Relaxed structures from a DFT study of these cases:
- methoxo(methyl)bis(methylcyclopentadienyl)hafnium adsorbed on bare amorphous Al2O3
- the reaction Hf(MeCp)2Me(OMe) → Hf(MeCp)2(OMe)* + Me* (Hf(MeCp)2Me(OMe) = methoxo(methyl)bis(methylcyclopentadienyl)hafnium) on bare amorphous Al2O3

They can include metastable forms and reference structures, such as a clean host or a free molecule. Learned potentials proposed many of the starting structures, and made any amorphous part.

A slab (Al36C14H26HfO58), relaxed in r2SCAN+rVV10 with the first 52 atoms held:
135
Lattice="10.3634 0 0 -0.0736 10.699 0 0 0 32.5" pbc="T T F"
H 0.559 4.656 6
H 9.607 0.713 6.198
H 5.632 10.403 6.731
O 0.467 5.129 6.828
O 9.748 10.666 6.761
H 9.216 6.821 7.071
O 5.081 10.394 7.52
H 5.85 3.325 7.611
H 1.074 0.032 7.696
O 8.667 6.339 7.703
O 9.895 2.857 7.856
O 7.309 9.059 7.923
O 7.394 1.112 8.008
O 5.21 2.731 8.013
O 2.407 3.369 8.13
Al 9.449 4.684 8.081
Al 1.776 5.05 8.104
O 2.843 6.349 8.106
Al 8.641 10.293 8.097
O 1.708 0.529 8.281
Al 1.059 2.227 8.485
Al 5.694 1.061 8.626
O 7.882 4.029 8.639
O 9.609 8.793 8.656
Al 8.473 2.212 8.85
Al 5.698 9.097 8.78
Al 8.071 7.672 8.858
O 3.776 9.044 9.201
Al 3.864 3.176 9.336
O 0.419 4.942 9.326
O 9.387 0.712 9.424
Al 3.141 7.388 9.432
O 4.031 1.361 9.509
O 6.329 7.542 9.528
Al 2.936 10.63 9.5
O 5.972 10.427 9.972
Al 6.879 4.149 10.114
O 0.801 2.328 10.245
O 5.134 4.168 10.174
Al 10.305 8.272 10.16
O 1.593 7.613 10.329
O 9.011 7.104 10.36
O 7.605 2.534 10.503
O 2.728 4.054 10.619
Al 0.226 0.58 10.739
O 4.096 6.629 10.674
Al 0.954 4.024 10.782
O 1.936 10.629 10.955
O 7.274 5.504 11.122
Al 5.875 6.843 11.183
O 9.971 9.604 11.252
Al 4.009 4.947 11.604
Al 5.906 10.105 11.675
Al 8.968 6.074 11.815
Al 8.113 1.828 11.978
O 10.135 4.609 12.033
Al 1.839 7.153 12.014
O 6.315 8.388 12.14
O 9.792 1.412 12.169
O 0.108 7.285 12.426
O 7.27 0.367 12.463
O 2.465 5.617 12.627
O 5.194 5.975 12.645
Al 2.538 10.408 12.627
O 4.413 10.539 12.552
O 4.59 3.478 12.679
O 2.564 8.549 12.815
Al 10.251 8.938 13.096
O 2.388 1.56 13.167
O 7.607 2.799 13.398
Al 0.643 1.447 13.463
O 0.832 10.409 13.498
O 8.523 5.899 13.592
Al 3.536 2.649 13.835
Al 5.945 3.252 13.796
Al 6.972 8.308 13.79
O 8.595 9.048 13.81
Al 9.872 4.679 13.926
Al 7.82 10.618 14.106
O 0.013 2.89 14.225
Al 4.858 0.012 14.326
Al 2.389 5.366 14.386
Al 5.111 6.094 14.351
O 5.022 1.79 14.509
Al 2.62 8.396 14.604
O 6.299 9.835 14.565
O 6.053 4.647 14.842
Al 8.735 2.616 14.856
O 3.036 3.889 14.89
O 0.731 5.546 14.875
O 3.484 6.752 14.876
O 6.464 7.098 14.885
O 0.874 8.235 14.86
O 3.439 9.868 14.984
O 8.609 0.968 15.22
Al 7.623 5.667 15.267
O 8.681 4.221 15.436
Al 0.294 6.952 15.899
O 8.94 6.701 16.316
H 7.387 9.244 16.6
H 4.669 5.82 17.087
H 4.944 8.146 17.082
H 7.277 3.241 17.246
H 5.329 4.185 17.164
O 6.741 5.703 17.174
H 2.401 7.55 17.232
C 5.457 5.203 17.528
C 1.461 7.055 17.508
C 7.532 8.986 17.636
H 8.565 2.189 17.836
H 0.027 4.322 17.889
H 1.749 6.084 17.925
H 9.693 9.391 17.962
C 7.805 2.911 18.142
C 5.073 8.397 18.136
Hf 8.22 6.6 18.199
H 1.063 7.656 18.331
H 4.585 9.363 18.295
C 8.744 9.056 18.358
C 6.519 8.496 18.488
H 5.333 5.224 18.614
C 9.7 4.615 18.666
H 4.546 7.66 18.742
H 7.088 2.388 18.777
C 8.422 4.055 18.875
C 9.927 5.602 19.673
C 7.124 8.228 19.745
C 8.495 8.598 19.669
H 0.468 6.171 19.81
C 7.838 4.741 19.973
H 6.857 4.542 20.381
C 8.779 5.655 20.489
H 9.22 8.531 20.466
H 6.614 7.851 20.62
H 8.636 6.297 21.343
